Relaxed surfaces of CaS (Fm-3m)

Miller indices refer to the conventional cell with roughly a = 5.7 Å. A slab's termination, or an adsorbate's site, needn't be the most stable one. Unless it was free, the lattice is the bulk crystal's, which may come from another functional.

A (100) slab (3 Ca and 3 S atoms), relaxed in r2SCAN:
6
Lattice="4.0277 0 0 0 4.0277 0 0 0 20.716" pbc="T T F"
S 2.014 2.014 7.488
Ca 0 0 7.579
S 0 0 10.358
Ca 2.014 2.014 10.358
Ca 0 0 13.137
S 2.014 2.014 13.228

A (100) slab with H added as an adsorbate (12 Ca, 1 H and 12 S atoms, net moment 1 μB), relaxed in r2SCAN with the first 16 atoms held:
25
Lattice="8.0553 0 0 0 8.0553 0 0 0 20.716" pbc="T T F"
S 2.014 2.014 6.238
S 6.041 2.014 6.238
S 2.014 6.041 6.238
S 6.041 6.041 6.238
Ca 0 0 6.329
Ca 4.028 0 6.329
Ca 0 4.028 6.329
Ca 4.028 4.028 6.329
S 0 0 9.108
S 4.028 0 9.108
Ca 2.014 2.014 9.108
Ca 6.041 2.014 9.108
S 0 4.028 9.108
S 4.028 4.028 9.108
Ca 2.014 6.041 9.108
Ca 6.041 6.041 9.108
Ca 4.053 0.008 11.938
Ca 8.03 0.009 11.935
S 6.043 2.054 11.929
Ca 0.034 3.999 11.882
Ca 3.995 3.999 11.881
S 6.044 5.975 11.944
S 2.014 1.995 11.985
S 2.014 6.042 11.984
H 6.008 7.4 13.371
